Relaxed surfaces of RhSiTe (P21/c)

Miller indices refer to the conventional cell with roughly a = 6.3 Å, b = 6.2 Å, c = 6.3 Å, beta = 113.0°. A slab's termination, or an adsorbate's site, needn't be the most stable one. Unless it was free, the lattice is the bulk crystal's, which may come from another functional.

A (100) slab (8 Rh, 8 Si and 8 Te atoms), relaxed in RPBE:
24
Lattice="6.3503 0 0 0 6.4232 0 0 0 24.1532" pbc="T T F"
Te 3.791 1.929 7.024
Te 5.735 5.141 7.024
Rh 0.062 2.734 7.977
Rh 3.114 5.946 7.977
Si 0.93 0.433 8.336
Si 2.245 3.645 8.336
Si 4.124 0.148 9.957
Si 5.401 3.359 9.957
Rh 6.255 1.138 10.39
Rh 3.27 4.35 10.39
Te 2.415 1.879 11.128
Te 0.76 5.091 11.128
Te 5.59 1.332 13.025
Te 3.936 4.544 13.025
Rh 3.08 2.073 13.763
Rh 0.095 5.285 13.763
Si 0.949 3.064 14.196
Si 2.226 6.275 14.196
Si 4.105 2.778 15.817
Si 5.42 5.99 15.817
Rh 3.237 0.477 16.176
Rh 6.289 3.689 16.176
Te 0.615 1.282 17.129
Te 2.56 4.494 17.129

A (100) slab with H added as an adsorbate (1 H, 8 Rh, 8 Si and 8 Te atoms), relaxed in RPBE with the first 14 atoms held:
25
Lattice="6.3503 0 0 0 6.4232 0 0 0 24.1532" pbc="T T F"
Te 3.791 1.929 5.774
Te 5.735 5.141 5.774
Rh 0.062 2.734 6.727
Rh 3.114 5.946 6.727
Si 0.93 0.433 7.086
Si 2.245 3.645 7.086
Si 4.124 0.148 8.707
Si 5.401 3.359 8.707
Rh 6.255 1.138 9.14
Rh 3.27 4.35 9.14
Te 2.415 1.879 9.878
Te 0.76 5.091 9.878
Te 5.59 1.332 11.775
Te 3.936 4.544 11.775
Rh 3.083 2.07 12.506
Rh 0.087 5.284 12.51
Si 2.203 6.276 12.922
Si 0.969 3.064 12.956
Si 4.068 2.767 14.597
Si 5.369 5.988 14.6
Rh 3.166 0.463 14.92
Rh 6.271 3.672 14.983
Te 0.635 1.292 15.767
Te 2.493 4.476 15.88
H 5.706 4.994 15.946

A (100) slab with H added as an adsorbate (1 H, 8 Rh, 8 Si and 8 Te atoms), relaxed in RPBE with the first 14 atoms held:
25
Lattice="6.3503 0 0 0 6.4232 0 0 0 24.1532" pbc="T T F"
Te 3.791 1.929 5.774
Te 5.735 5.141 5.774
Rh 0.062 2.734 6.727
Rh 3.114 5.946 6.727
Si 0.93 0.433 7.086
Si 2.245 3.645 7.086
Si 4.124 0.148 8.707
Si 5.401 3.359 8.707
Rh 6.255 1.138 9.14
Rh 3.27 4.35 9.14
Te 2.415 1.879 9.878
Te 0.76 5.091 9.878
Te 5.59 1.332 11.775
Te 3.936 4.544 11.775
Rh 3.084 2.103 12.515
Rh 0.118 5.287 12.549
Si 2.275 6.321 12.903
Si 0.931 2.992 12.952
H 0.876 5.004 14.058
Si 4.081 2.786 14.628
Si 5.346 6.001 14.652
Rh 3.194 0.506 14.933
Rh 6.305 3.716 14.946
Te 0.654 1.299 15.84
Te 2.535 4.516 15.941

A (100) slab with H added as an adsorbate (1 H, 8 Rh, 8 Si and 8 Te atoms), relaxed in RPBE with the first 14 atoms held:
25
Lattice="6.3503 0 0 0 6.4232 0 0 0 24.1532" pbc="T T F"
Te 3.791 1.929 5.774
Te 5.735 5.141 5.774
Rh 0.062 2.734 6.727
Rh 3.114 5.946 6.727
Si 0.93 0.433 7.086
Si 2.245 3.645 7.086
Si 4.124 0.148 8.707
Si 5.401 3.359 8.707
Rh 6.255 1.138 9.14
Rh 3.27 4.35 9.14
Te 2.415 1.879 9.878
Te 0.76 5.091 9.878
Te 5.59 1.332 11.775
Te 3.936 4.544 11.775
Rh 3.08 2.09 12.512
Rh 0.1 5.286 12.535
Si 0.929 3.051 12.921
Si 2.218 6.312 12.911
Si 4.211 2.631 14.561
Si 5.448 5.949 14.628
Rh 3.251 0.462 14.931
Rh 6.296 3.645 14.946
Te 2.483 4.456 15.688
Te 0.703 1.252 15.882
H 2.867 4.332 17.339
